Relaxed structures from a DFT study of interstitial H in amorphous In-Ga-Zn oxide (In:Ga:Zn = 1:3:6)

They can include metastable forms and reference structures, such as a clean host or a free molecule. Learned potentials proposed many of the starting structures, and made any amorphous part.

A periodic cell (Ga21HIn7O84Zn42, charge +1), relaxed in r2SCAN:
155
Lattice="12.4841 0 0 0 12.4841 0 0 0 12.4841" pbc="T T T"
O 6.88 2.957 0.053
Ga 3.601 7.507 0.092
Zn 1.073 5.206 0.16
O 0.433 10.839 0.385
Zn 6.165 4.677 0.531
Zn 11.342 3.692 0.569
O 9.647 2.766 0.836
Zn 2.263 11.485 0.796
O 1.551 0.82 1.12
O 2.482 6.17 1.063
O 11.198 0.516 1.185
O 8.082 0.232 1.257
O 9.18 5.623 1.441
O 4.764 1.267 1.502
O 0.29 8.125 1.478
O 6.112 10.298 1.505
Zn 6.63 1.721 1.571
O 0.528 3.959 1.613
In 10.862 6.843 1.551
Zn 3.847 3.013 1.685
O 4.496 7.604 1.704
Ga 9.609 1.194 1.838
O 10.232 8.744 2.115
O 5.21 4.48 2.193
Ga 0.22 0.368 2.313
Ga 5.66 8.784 2.426
Zn 3.915 5.876 2.485
Zn 1.303 6.844 2.53
O 2.786 11.217 2.632
Zn 7.367 11.348 2.614
Zn 8.846 4.237 2.732
O 7.227 7.955 2.825
Zn 4.224 12.385 2.803
O 7.612 2.612 2.979
In 12.11 9.284 3.084
Ga 1.159 3.293 3.192
O 11.959 6.506 3.309
Ga 8.832 8.792 3.275
O 2.991 3.206 3.424
O 12.136 11.387 3.375
O 6.038 12.348 3.511
O 0.318 1.709 3.574
O 10.532 3.783 3.641
O 9.736 0.832 3.652
O 8.673 10.554 3.732
Zn 6.224 3.843 3.806
O 2.715 6.568 3.896
O 4.933 9.225 4.042
Zn 1.757 11.137 4.186
Zn 7.258 6.743 4.343
O 1.46 9.14 4.321
Zn 10.313 11.435 4.347
Zn 11.081 2.095 4.398
O 7.749 4.931 4.353
Ga 11.562 5.087 4.356
Zn 8.155 1.617 4.546
Zn 3.227 8.455 4.458
O 9.002 7.567 4.642
O 0.784 4.407 4.706
O 3.837 0.697 4.872
Ga 3.655 2.55 5.048
O 11.334 9.007 5.034
Ga 5.502 12.464 5.232
O 5.399 3.082 5.372
Ga 1.91 5.805 5.4
Ga 10.457 7.55 5.689
O 7.103 0.638 5.936
O 10.709 5.651 5.922
In 5.812 9.199 5.904
O 1.354 11.611 5.92
Zn 8.832 4.773 5.979
O 8.673 2.823 6.127
O 6.464 7.141 6.119
Zn 0.554 8.892 6.067
O 11.352 1.716 6.236
O 0.712 6.884 6.298
O 10.233 11.405 6.319
O 2.425 2.437 6.429
O 3.325 5.212 6.396
O 3.929 8.22 6.389
O 5.059 11.103 6.388
Zn 2.529 0.395 6.638
Zn 6.729 2.512 6.718
Zn 12.133 11.947 6.764
Zn 4.745 6.421 6.853
Zn 0.504 2.388 6.964
O 7.545 9.655 6.988
In 8.205 11.676 7.076
Ga 9.915 2.1 7.324
O 9.972 7.947 7.429
Zn 12.116 5.795 7.471
In 7.929 7.508 7.645
Zn 10.347 9.818 7.579
Zn 2.695 3.979 7.714
O 12.313 9.883 7.655
O 8.422 5.417 7.835
O 0.72 4.11 7.917
O 0.576 0.679 8.04
Zn 3.231 8.857 7.98
O 3.85 0.504 8.064
O 9.091 0.738 8.203
Ga 4.944 11.519 8.211
O 6.72 2.749 8.582
O 5.439 6.064 8.65
O 10.502 3.196 8.669
O 6.707 11.829 8.685
O 1.752 8.066 8.842
Zn 5.694 4.243 8.867
O 4.28 10.033 9.048
Ga 9.508 4.687 9.103
O 11.181 5.676 9.24
O 9.428 10.543 9.244
O 3.781 3.489 9.252
Ga 0.54 9.399 9.261
Ga 3.715 1.629 9.521
Zn 7.417 10.149 9.531
Zn 6.915 1.121 9.633
O 7.37 8.203 9.551
Zn 10.028 0.004 9.67
Ga 0.918 0.075 9.714
In 12.364 3.911 9.812
O 1.514 10.818 9.913
Zn 2.163 6.907 10.272
In 5.769 7.15 10.438
O 5.152 1.099 10.505
O 2.155 1.217 10.467
H 8.628 7.712 10.515
O 11.723 0.008 10.553
O 11.907 8.736 10.634
O 1.452 5.162 10.693
Zn 3.188 10.096 10.705
Zn 11.25 6.848 10.761
Zn 10.055 9.504 10.808
O 9.037 4.339 10.87
O 8.513 1.052 10.966
Zn 3.316 4.392 11.009
O 3.916 6.277 11.127
O 9.38 7.603 11.173
O 6.995 10.935 11.35
O 12.3 2.9 11.545
O 2.304 8.491 11.633
O 4.955 8.72 11.64
Ga 8.534 2.799 11.779
O 6.728 5.987 11.84
O 9.868 11.011 12.036
Ga 8.3 11.987 12.044
Zn 8.606 5.907 12.123
O 3.898 11.346 12.13
Zn 4.326 0.937 12.166
Zn 1.466 2.127 12.19
O 3.258 3.019 12.345
Zn 0.579 9.016 12.306
Ga 5.508 10.354 12.273
Ga 11.529 11.836 12.266
O 11.635 5.806 12.374

A periodic cell (Ga21HIn7O84Zn42, charge +1), relaxed in HSE06:
155
Lattice="12.4841 0 0 0 12.4841 0 0 0 12.4841" pbc="T T T"
O 6.891 2.966 0.046
Ga 3.604 7.513 0.086
Zn 1.07 5.214 0.164
O 0.433 10.835 0.367
Zn 6.168 4.674 0.534
Zn 11.344 3.692 0.563
O 9.658 2.743 0.819
Zn 2.256 11.473 0.813
O 1.535 0.807 1.109
O 2.479 6.185 1.06
O 8.083 0.235 1.247
O 11.193 0.494 1.19
O 9.203 5.611 1.438
O 4.774 1.272 1.499
O 0.295 8.137 1.493
O 6.118 10.278 1.496
Zn 6.642 1.734 1.56
O 0.526 3.96 1.614
In 10.875 6.83 1.559
Zn 3.85 3.012 1.68
O 4.482 7.625 1.701
Ga 9.612 1.186 1.829
O 10.243 8.722 2.104
O 5.201 4.486 2.192
Ga 0.216 0.361 2.308
Ga 5.662 8.779 2.429
Zn 3.914 5.892 2.468
Zn 1.317 6.864 2.541
O 2.783 11.24 2.644
Zn 7.361 11.347 2.598
Zn 8.847 4.255 2.76
O 7.225 7.944 2.811
Zn 4.22 12.408 2.814
O 7.603 2.626 2.983
In 12.102 9.277 3.087
Ga 1.159 3.287 3.185
Ga 8.829 8.782 3.239
O 11.968 6.498 3.301
O 2.985 3.183 3.422
O 12.138 11.373 3.365
O 6.034 12.319 3.516
O 9.735 0.841 3.642
O 0.311 1.707 3.554
O 10.533 3.794 3.656
O 8.686 10.543 3.685
Zn 6.22 3.853 3.81
O 2.728 6.564 3.903
O 4.956 9.197 4.058
Zn 1.741 11.114 4.19
O 1.463 9.124 4.319
Zn 10.299 11.437 4.338
Zn 11.087 2.098 4.393
O 7.738 4.946 4.362
Ga 11.574 5.091 4.356
Zn 7.258 6.761 4.359
Zn 8.163 1.63 4.542
Zn 3.238 8.447 4.476
O 9.004 7.575 4.614
O 0.793 4.41 4.692
O 3.86 0.704 4.881
Ga 3.657 2.549 5.046
O 11.342 8.981 5.025
Ga 5.516 12.458 5.232
O 5.394 3.085 5.373
Ga 1.925 5.791 5.396
Ga 10.435 7.55 5.678
O 7.114 0.63 5.928
O 10.712 5.662 5.911
In 5.816 9.206 5.918
O 1.369 11.616 5.925
Zn 8.832 4.773 5.984
O 8.669 2.825 6.132
O 6.473 7.162 6.138
Zn 0.547 8.845 6.061
O 11.347 1.745 6.232
O 0.729 6.856 6.303
O 10.229 11.397 6.311
O 2.425 2.434 6.421
O 3.332 5.217 6.407
O 3.945 8.233 6.41
O 5.068 11.108 6.394
Zn 2.551 0.398 6.622
Zn 6.729 2.504 6.716
Zn 12.15 11.908 6.775
Zn 4.748 6.434 6.877
Zn 0.503 2.366 6.985
O 7.54 9.676 6.997
In 8.21 11.687 7.082
Ga 9.92 2.108 7.323
O 9.945 7.951 7.407
Zn 12.112 5.768 7.458
Zn 10.339 9.814 7.574
Zn 2.686 3.974 7.705
In 7.923 7.51 7.658
O 12.308 9.859 7.652
O 8.432 5.429 7.839
O 0.716 4.094 7.932
O 0.55 0.664 8.048
Zn 3.242 8.884 7.992
O 3.85 0.506 8.073
O 9.116 0.732 8.19
Ga 4.951 11.533 8.211
O 6.694 2.744 8.577
O 10.497 3.208 8.665
O 5.44 6.062 8.671
O 6.71 11.841 8.684
O 1.767 8.08 8.844
Zn 5.664 4.232 8.881
Ga 9.506 4.689 9.106
O 4.282 10.061 9.058
O 11.179 5.675 9.24
O 9.429 10.539 9.246
O 3.762 3.483 9.255
Ga 0.54 9.393 9.258
Ga 3.704 1.627 9.527
Zn 7.416 10.152 9.525
Zn 6.894 1.13 9.644
O 7.362 8.199 9.55
Ga 0.907 0.074 9.717
Zn 10.023 12.482 9.675
In 12.361 3.934 9.817
O 1.501 10.818 9.901
Zn 2.178 6.92 10.275
O 5.135 1.112 10.516
O 2.151 1.206 10.466
In 5.78 7.141 10.451
H 8.624 7.718 10.513
O 11.72 0.013 10.563
O 11.909 8.734 10.63
O 1.444 5.182 10.691
Zn 3.176 10.114 10.705
Zn 11.244 6.852 10.757
Zn 10.055 9.504 10.814
O 9.03 4.34 10.867
O 8.503 1.053 10.965
Zn 3.293 4.397 11.005
O 3.922 6.279 11.132
O 9.374 7.607 11.164
O 6.992 10.935 11.351
O 12.308 2.923 11.534
O 2.311 8.5 11.635
O 4.964 8.709 11.633
Ga 8.542 2.799 11.778
O 6.73 5.999 11.858
O 9.864 11.02 12.029
Ga 8.296 11.988 12.038
Zn 8.609 5.916 12.129
O 3.902 11.331 12.141
Zn 4.314 0.912 12.174
Zn 1.462 2.123 12.186
O 3.237 3.035 12.35
Zn 0.58 9.008 12.311
Ga 5.512 10.337 12.269
Ga 11.528 11.831 12.266
O 11.636 5.826 12.376

A periodic cell (Ga21HIn7O84Zn42, net moment 1 μB), relaxed in r2SCAN:
155
Lattice="12.4841 0 0 0 12.4841 0 0 0 12.4841" pbc="T T T"
O 6.911 2.99 0.078
Zn 1.109 5.15 0.127
Ga 3.565 7.639 0.055
Zn 11.372 3.634 0.495
O 0.294 10.609 0.464
Zn 6.296 4.75 0.584
Zn 2.226 11.176 0.637
O 1.486 0.577 0.68
O 9.683 2.691 0.812
O 2.439 6.231 1.01
O 8.089 0.219 1.245
O 11.286 0.407 1.219
O 8.967 5.563 1.332
In 10.623 6.88 1.333
O 0.123 8.033 1.398
O 6.224 10.187 1.425
O 4.739 1.33 1.512
Zn 6.631 1.704 1.534
O 0.682 3.734 1.464
Zn 3.922 3.119 1.639
O 4.548 7.567 1.618
Ga 9.697 1.101 1.788
Ga 0.487 0.184 2.215
O 5.246 4.561 2.197
O 10.122 8.724 2.21
Zn 3.865 5.909 2.417
Zn 1.138 6.74 2.441
Ga 5.666 8.749 2.397
Zn 8.856 4.157 2.619
Zn 7.332 11.344 2.579
O 2.332 11.628 2.627
Zn 3.999 0.053 2.801
O 7.202 7.937 2.907
O 7.558 2.592 2.977
In 12.042 9.252 2.991
Ga 1.217 3.229 3.128
O 11.796 6.377 3.122
O 3.047 3.245 3.405
Ga 8.77 8.817 3.404
O 12.11 11.325 3.398
O 5.826 12.137 3.403
O 0.474 1.584 3.457
O 10.535 3.643 3.537
O 9.751 0.796 3.616
Zn 6.248 3.867 3.797
O 2.604 6.543 3.816
O 8.596 10.598 3.795
O 4.843 9.187 3.978
Zn 11.222 1.965 4.249
Ga 11.492 5.004 4.241
O 7.82 4.903 4.325
O 1.429 9.126 4.275
Zn 1.582 11.092 4.284
Zn 10.313 11.417 4.32
Zn 7.237 6.677 4.365
Zn 3.167 8.382 4.433
Zn 8.245 1.667 4.516
O 0.744 4.367 4.596
O 3.871 0.778 4.848
O 8.868 7.65 4.836
O 11.345 8.886 4.974
Ga 3.69 2.644 5.056
Ga 5.506 12.426 5.141
Ga 1.862 5.742 5.332
O 5.429 3.148 5.391
Ga 10.44 7.491 5.685
O 7.111 0.605 5.819
O 10.706 5.596 5.847
In 5.767 9.181 5.831
Zn 8.821 4.736 5.986
Zn 0.528 8.804 6.025
O 1.389 11.643 6.031
O 11.371 1.731 6.123
O 8.675 2.786 6.124
O 6.394 7.124 6.107
O 3.303 5.155 6.3
O 0.73 6.826 6.314
O 5.02 11.098 6.327
O 10.263 11.326 6.299
O 2.43 2.444 6.409
O 3.871 8.207 6.366
Zn 2.648 0.422 6.538
Zn 6.739 2.449 6.692
Zn 4.693 6.392 6.817
Zn 12.128 11.912 6.811
Zn 0.512 2.342 6.925
O 7.519 9.663 6.876
In 8.225 11.654 6.991
Ga 9.965 2.053 7.27
Zn 12.069 5.741 7.442
O 10.007 7.895 7.442
In 7.929 7.546 7.582
Zn 10.368 9.765 7.627
O 12.347 9.84 7.605
Zn 2.682 3.99 7.706
O 8.409 5.431 7.806
O 0.709 4.089 7.863
O 3.924 0.563 8
Zn 3.265 8.883 7.973
O 0.338 0.737 8.102
O 9.176 0.666 8.147
Ga 4.978 11.55 8.143
O 6.735 2.715 8.552
O 10.492 3.221 8.574
O 5.33 6.023 8.622
O 6.738 11.853 8.613
Zn 5.752 4.237 8.819
O 1.852 8.178 9.01
O 4.286 10.101 9.012
Ga 9.504 4.7 9.073
O 3.825 3.525 9.204
O 11.197 5.661 9.255
Ga 0.55 9.488 9.255
O 9.421 10.447 9.266
O 7.244 8.245 9.418
Ga 3.746 1.666 9.472
Zn 7.4 10.151 9.493
Zn 10.051 12.371 9.64
Ga 0.877 0.151 9.731
Zn 6.899 1.11 9.651
In 12.327 3.808 9.744
O 1.547 10.91 9.871
Zn 1.992 6.753 10.188
O 2.138 1.343 10.331
In 5.711 7.182 10.35
O 5.136 1.131 10.514
O 11.853 8.833 10.528
O 1.473 4.975 10.627
O 11.711 12.402 10.579
Zn 3.233 10.216 10.666
O 9.013 4.332 10.819
Zn 11.335 6.795 10.834
O 8.496 1.066 10.943
Zn 9.889 9.324 10.897
Zn 3.392 4.422 10.967
O 3.761 6.419 11.061
O 6.981 10.99 11.28
O 12.232 2.769 11.446
H 0.809 7.275 11.459
O 4.969 8.751 11.559
O 6.648 5.936 11.688
O 9.748 7.549 11.715
Ga 8.548 2.808 11.772
Zn 8.535 6.027 11.93
O 9.823 10.977 12.015
Ga 8.301 11.996 12.013
Zn 1.463 2.174 12.139
O 2.441 9.078 12.135
Zn 4.252 0.962 12.173
Zn 0.518 8.846 12.204
Ga 5.544 10.358 12.232
O 3.983 11.415 12.158
O 3.279 3.063 12.317
Ga 11.518 11.735 12.281
O 11.664 5.585 12.427

A periodic cell (Ga21HIn7O84Zn42, net moment 1 μB), relaxed in HSE06:
155
Lattice="12.4841 0 0 0 12.4841 0 0 0 12.4841" pbc="T T T"
O 6.886 2.958 0.019
Ga 3.569 7.46 0.016
Zn 1.343 4.733 0.068
O 0.472 10.868 0.328
Zn 6.18 4.678 0.495
Zn 2.267 11.539 0.676
O 9.648 2.577 0.786
Zn 11.212 3.798 0.823
O 1.538 0.864 0.932
O 2.425 6.159 0.957
O 8.053 0.182 1.239
O 9.656 5.271 1.155
O 11.288 0.401 1.263
In 10.756 7.063 1.269
O 4.707 1.326 1.409
O 0.27 8.182 1.433
O 6.205 10.134 1.436
Zn 6.626 1.718 1.524
Zn 3.802 3.065 1.571
O 4.48 7.568 1.615
Ga 9.663 1.038 1.8
O 0.448 4.126 1.763
O 5.175 4.492 2.134
O 10.194 8.808 2.201
Ga 0.437 0.215 2.315
Zn 3.836 5.871 2.4
Zn 1.14 6.635 2.373
Ga 5.705 8.651 2.372
Zn 8.885 4.176 2.644
Zn 7.267 11.333 2.582
O 2.323 11.682 2.67
Zn 3.962 0.16 2.847
O 7.281 7.833 2.753
O 7.554 2.61 2.95
O 11.798 6.534 3.143
In 12.109 9.178 3.135
Ga 1.15 3.259 3.202
Ga 8.774 8.818 3.318
O 2.985 3.188 3.384
O 12.108 11.292 3.416
O 5.802 12.218 3.38
O 0.39 1.63 3.521
O 9.727 0.789 3.626
O 10.548 3.702 3.571
Zn 6.224 3.881 3.745
O 2.604 6.523 3.8
O 8.556 10.574 3.758
O 4.949 9.089 3.977
O 7.824 4.933 4.222
Ga 11.517 5.098 4.198
Zn 11.143 2.01 4.31
Zn 1.595 11.065 4.303
Zn 10.282 11.391 4.317
Zn 7.249 6.719 4.363
Zn 3.218 8.349 4.415
O 1.475 9.114 4.364
Zn 8.204 1.652 4.494
O 0.718 4.415 4.662
O 8.889 7.683 4.755
O 3.864 0.791 4.867
Ga 3.663 2.655 5.049
O 11.353 8.909 5.061
Ga 5.485 12.417 5.134
O 5.405 3.173 5.348
Ga 1.875 5.772 5.34
Ga 10.395 7.522 5.703
O 7.084 0.601 5.804
O 10.683 5.636 5.807
Zn 8.832 4.732 5.916
In 5.8 9.162 5.856
O 1.398 11.599 6.048
O 8.665 2.789 6.099
O 6.438 7.106 6.106
Zn 0.54 8.792 6.111
O 11.33 1.712 6.167
O 3.3 5.17 6.32
O 0.718 6.821 6.307
O 3.928 8.181 6.342
O 5.022 11.078 6.304
O 10.213 11.332 6.297
O 2.399 2.449 6.393
Zn 2.593 0.439 6.552
Zn 6.719 2.462 6.643
Zn 4.722 6.381 6.838
Zn 12.118 11.874 6.795
O 7.507 9.66 6.948
Zn 0.467 2.337 6.959
In 8.193 11.665 6.975
Ga 9.924 2.058 7.29
Zn 12.057 5.702 7.384
O 9.944 7.9 7.45
In 7.896 7.485 7.639
Zn 10.31 9.775 7.632
O 12.28 9.881 7.64
Zn 2.627 3.994 7.686
O 8.406 5.383 7.767
O 0.661 4.066 7.885
Zn 3.241 8.903 7.898
O 3.869 0.506 8.027
O 0.409 0.687 8.066
Ga 4.952 11.514 8.124
O 9.124 0.671 8.151
O 6.724 2.687 8.509
O 10.499 3.183 8.621
O 5.445 6.017 8.624
O 6.703 11.832 8.605
Zn 5.744 4.205 8.78
O 1.769 8.144 8.789
Ga 9.47 4.645 9.046
O 4.277 10.061 8.985
O 3.816 3.462 9.147
O 11.124 5.673 9.209
Ga 0.553 9.46 9.234
O 9.428 10.466 9.314
Ga 3.716 1.625 9.47
O 7.301 8.218 9.478
Zn 7.406 10.138 9.456
Zn 6.92 1.09 9.585
Ga 0.88 0.089 9.692
Zn 10.025 12.396 9.652
In 12.335 3.966 9.799
O 1.539 10.866 9.898
Zn 2.163 6.915 10.173
O 2.115 1.292 10.361
In 5.826 7.116 10.408
O 5.138 1.14 10.49
O 1.517 5.149 10.476
O 11.712 0.084 10.589
Zn 11.25 6.968 10.599
O 11.912 8.832 10.57
Zn 3.216 10.028 10.645
O 8.994 4.29 10.801
Zn 3.369 4.431 10.805
O 8.479 1.019 10.931
Zn 9.905 9.362 10.93
O 3.954 6.285 11.05
O 6.962 10.95 11.298
O 4.921 8.688 11.546
O 2.281 8.466 11.575
O 12.309 3.235 11.684
Ga 8.547 2.756 11.757
O 9.761 7.565 11.755
O 6.783 6.043 11.89
Zn 1.384 2.101 12.036
Zn 8.668 5.935 11.979
O 9.86 11.014 12.035
Ga 8.286 11.963 12.014
Zn 4.491 0.675 12.141
O 12.124 6.174 12.249
Zn 0.573 9.074 12.245
Ga 5.563 10.232 12.239
O 3.934 11.244 12.155
Ga 11.525 11.831 12.266
O 2.934 3.383 12.376
H 0.38 6.759 12.456

A periodic cell (Ga21HIn7O84Zn42, charge -1), relaxed in r2SCAN:
155
Lattice="12.4841 0 0 0 12.4841 0 0 0 12.4841" pbc="T T T"
O 11.581 5.464 0.006
O 6.921 3.096 0.135
Zn 1.061 5.159 0.114
Ga 3.498 7.67 0.054
Zn 11.395 3.531 0.482
O 1.444 0.5 0.597
O 0.178 10.59 0.683
Zn 2.218 11.102 0.662
O 9.657 2.703 0.846
Zn 6.606 4.939 0.782
O 2.404 6.227 1.013
O 11.267 0.45 1.221
O 8.071 0.227 1.252
O 8.754 5.548 1.305
In 10.566 6.811 1.321
O 0.747 3.643 1.409
O 0.073 7.967 1.369
O 6.235 10.17 1.418
O 4.761 1.347 1.534
Zn 6.642 1.748 1.519
Zn 4.025 3.181 1.623
O 4.507 7.596 1.604
Ga 9.674 1.103 1.81
Ga 0.491 0.161 2.179
O 5.301 4.63 2.24
O 10.074 8.678 2.153
Zn 3.849 5.921 2.393
Ga 5.646 8.747 2.395
Zn 1.091 6.737 2.452
Zn 8.874 4.124 2.611
Zn 7.327 11.342 2.573
O 2.331 11.656 2.628
Zn 4.004 0.073 2.808
In 12.014 9.321 2.844
O 7.17 7.915 2.91
O 7.553 2.576 3.009
Ga 1.261 3.209 3.099
O 11.736 6.3 3.096
O 0.508 1.567 3.429
O 3.089 3.255 3.397
Ga 8.754 8.791 3.378
O 12.096 11.351 3.419
O 5.813 12.086 3.42
O 10.53 3.588 3.542
O 9.746 0.772 3.633
Zn 6.263 3.877 3.827
O 2.579 6.544 3.806
O 8.602 10.574 3.765
O 4.831 9.178 3.98
Zn 11.259 1.907 4.233
Ga 11.487 4.949 4.246
O 1.425 9.146 4.23
O 7.851 4.898 4.336
Zn 1.558 11.104 4.281
Zn 10.306 11.381 4.34
Zn 7.228 6.662 4.374
Zn 3.148 8.383 4.429
Zn 8.265 1.664 4.541
O 0.756 4.345 4.566
O 8.863 7.639 4.819
O 3.904 0.801 4.854
O 11.336 8.882 4.871
Ga 3.707 2.668 5.063
Ga 5.522 12.419 5.151
Ga 1.852 5.734 5.322
O 5.442 3.17 5.425
Ga 10.457 7.486 5.627
O 7.124 0.594 5.838
O 10.713 5.585 5.839
In 5.756 9.175 5.832
Zn 8.835 4.733 6.003
Zn 0.501 8.811 5.956
O 1.389 11.707 6.016
O 11.385 1.728 6.118
O 8.687 2.78 6.147
O 6.394 7.118 6.114
O 3.293 5.159 6.299
O 0.706 6.827 6.279
O 5.012 11.096 6.331
O 10.265 11.318 6.311
O 2.445 2.453 6.415
O 3.866 8.204 6.366
Zn 2.689 0.434 6.529
Zn 6.75 2.441 6.708
Zn 4.687 6.393 6.829
Zn 12.138 11.916 6.827
Zn 0.528 2.329 6.933
O 7.515 9.658 6.859
In 8.241 11.641 7.032
Ga 9.987 2.044 7.279
O 10.028 7.891 7.391
Zn 12.074 5.752 7.454
In 7.944 7.558 7.576
Zn 10.399 9.749 7.633
O 12.374 9.849 7.562
Zn 2.684 4.001 7.724
O 0.713 4.09 7.849
O 8.429 5.444 7.813
O 3.946 0.568 8.006
Zn 3.255 8.859 7.988
O 0.29 0.752 8.142
Ga 4.98 11.541 8.149
O 9.206 0.663 8.174
O 6.75 2.721 8.563
O 10.512 3.23 8.564
O 5.331 6.028 8.631
O 6.739 11.854 8.624
Zn 5.766 4.245 8.832
O 1.839 8.171 9.007
O 4.303 10.084 9.007
Ga 9.541 4.715 9.071
O 3.853 3.532 9.2
Ga 0.573 9.52 9.236
O 9.401 10.451 9.23
O 11.226 5.662 9.271
O 7.234 8.242 9.415
Ga 3.768 1.677 9.478
Zn 7.391 10.145 9.516
Zn 10.103 12.336 9.639
Zn 6.902 1.117 9.662
In 12.353 3.774 9.748
Ga 0.895 0.166 9.755
O 1.606 10.937 9.827
Zn 1.896 6.731 10.234
O 2.151 1.376 10.318
In 5.678 7.197 10.364
O 5.148 1.142 10.532
O 11.848 9.009 10.513
O 1.499 4.862 10.638
O 11.743 12.342 10.604
Zn 3.25 10.213 10.681
O 8.999 4.341 10.798
Zn 11.482 6.799 10.869
Zn 9.927 9.343 10.882
O 8.469 1.106 10.97
Zn 3.404 4.419 10.991
O 3.715 6.448 11.066
H 0.659 7.158 11.336
O 6.981 10.997 11.287
O 12.215 2.676 11.418
O 4.919 8.791 11.539
O 6.667 6.015 11.71
O 9.828 7.534 11.672
Ga 8.526 2.846 11.794
Zn 8.563 6.083 11.789
O 9.809 11.005 11.999
Ga 8.291 12.023 12.011
Zn 4.226 0.985 12.189
Zn 1.476 2.182 12.167
Zn 0.463 8.873 12.201
O 2.398 9.149 12.2
Ga 5.535 10.378 12.237
O 3.993 11.443 12.171
O 3.323 3.028 12.326
Ga 11.519 11.729 12.32

A periodic cell (Ga21HIn7O84Zn42, charge -1), relaxed in HSE06:
155
Lattice="12.4841 0 0 0 12.4841 0 0 0 12.4841" pbc="T T T"
O 11.612 5.497 0.004
Ga 3.518 7.672 0.047
O 6.924 3.053 0.1
Zn 1.076 5.166 0.101
Zn 11.392 3.572 0.489
O 0.248 10.672 0.602
O 1.538 0.578 0.676
Zn 6.402 4.837 0.656
Zn 2.238 11.14 0.66
O 9.67 2.687 0.819
O 2.416 6.235 1.004
O 8.085 0.229 1.243
O 11.284 0.444 1.211
O 8.894 5.58 1.34
In 10.626 6.837 1.33
O 0.737 3.676 1.427
O 0.113 8.028 1.405
O 6.217 10.169 1.419
O 4.769 1.335 1.529
Zn 6.65 1.739 1.519
Zn 3.963 3.13 1.634
O 4.509 7.601 1.607
Ga 9.692 1.102 1.791
Ga 0.498 0.147 2.172
O 5.254 4.595 2.213
O 10.114 8.683 2.173
Zn 3.849 5.932 2.387
Zn 1.129 6.752 2.445
Ga 5.651 8.744 2.398
Zn 8.865 4.166 2.632
Zn 7.323 11.341 2.558
O 2.341 11.628 2.639
Zn 4.006 0.065 2.808
O 7.179 7.916 2.888
In 12.022 9.268 2.944
O 7.553 2.597 2.996
Ga 1.238 3.194 3.102
O 11.785 6.334 3.108
Ga 8.756 8.791 3.347
O 0.482 1.558 3.422
O 3.061 3.218 3.403
O 12.094 11.316 3.399
O 5.815 12.079 3.42
O 10.536 3.625 3.544
O 9.748 0.789 3.614
O 8.609 10.57 3.73
Zn 6.251 3.875 3.81
O 2.604 6.54 3.82
O 4.859 9.149 3.999
Zn 11.246 1.936 4.233
Ga 11.503 4.978 4.239
O 7.816 4.912 4.344
O 1.433 9.125 4.279
Zn 1.549 11.082 4.28
Zn 10.294 11.398 4.321
Zn 7.232 6.688 4.379
Zn 8.266 1.676 4.525
Zn 3.166 8.376 4.456
O 0.759 4.348 4.562
O 8.868 7.652 4.791
O 3.91 0.783 4.859
O 11.349 8.854 4.929
Ga 3.699 2.64 5.057
Ga 5.527 12.407 5.147
Ga 1.867 5.72 5.319
O 5.428 3.154 5.403
Ga 10.424 7.482 5.649
O 7.128 0.586 5.821
O 10.709 5.593 5.83
In 5.765 9.179 5.85
Zn 8.827 4.734 6
Zn 0.511 8.764 6.003
O 1.396 11.685 6.015
O 11.366 1.771 6.114
O 8.674 2.784 6.14
O 6.403 7.133 6.127
O 3.3 5.162 6.31
O 0.728 6.792 6.296
O 5.025 11.095 6.336
O 10.253 11.317 6.298
O 2.438 2.439 6.403
O 3.887 8.215 6.393
Zn 2.687 0.421 6.524
Zn 6.743 2.431 6.691
Zn 4.69 6.403 6.849
Zn 12.147 11.869 6.827
Zn 0.517 2.313 6.938
O 7.515 9.675 6.866
In 8.237 11.652 7.023
Ga 9.977 2.061 7.278
Zn 12.073 5.715 7.442
O 9.982 7.894 7.397
In 7.922 7.551 7.6
Zn 10.376 9.749 7.626
O 12.353 9.835 7.583
Zn 2.671 3.988 7.708
O 8.434 5.449 7.818
O 0.703 4.065 7.863
O 3.935 0.558 8.01
Zn 3.261 8.882 8.005
O 0.288 0.726 8.118
O 9.209 0.663 8.149
Ga 4.984 11.547 8.149
O 6.723 2.708 8.545
O 10.498 3.238 8.57
O 5.345 6.023 8.644
O 6.738 11.86 8.618
Zn 5.74 4.228 8.833
O 1.832 8.177 8.991
O 4.302 10.106 9.019
Ga 9.534 4.721 9.083
O 3.837 3.517 9.189
Ga 0.563 9.509 9.248
O 9.399 10.45 9.239
O 11.22 5.663 9.271
O 7.206 8.247 9.407
Ga 3.751 1.667 9.477
Zn 7.394 10.151 9.509
Zn 10.083 12.339 9.63
Ga 0.88 0.161 9.735
Zn 6.878 1.121 9.666
In 12.341 3.803 9.755
O 1.584 10.937 9.82
Zn 1.912 6.761 10.25
O 2.135 1.36 10.309
In 5.691 7.184 10.371
O 5.125 1.146 10.534
O 11.852 8.999 10.532
O 1.496 4.88 10.618
O 11.728 12.379 10.59
Zn 3.233 10.233 10.676
O 8.991 4.34 10.804
Zn 11.467 6.812 10.869
Zn 9.931 9.339 10.898
O 8.464 1.096 10.96
Zn 3.382 4.414 10.966
O 3.731 6.443 11.067
O 6.984 10.991 11.293
O 12.211 2.717 11.417
H 0.673 7.165 11.353
O 4.952 8.766 11.548
O 6.672 6.004 11.715
O 9.819 7.536 11.684
Ga 8.544 2.833 11.782
Zn 8.573 6.056 11.895
O 9.81 11.014 11.998
Ga 8.289 12.021 12.007
Zn 4.201 0.981 12.191
Zn 1.458 2.191 12.153
Zn 0.489 8.91 12.221
O 2.426 9.135 12.169
Ga 5.538 10.361 12.231
O 4.001 11.431 12.162
O 3.315 3.038 12.314
Ga 11.511 11.744 12.294
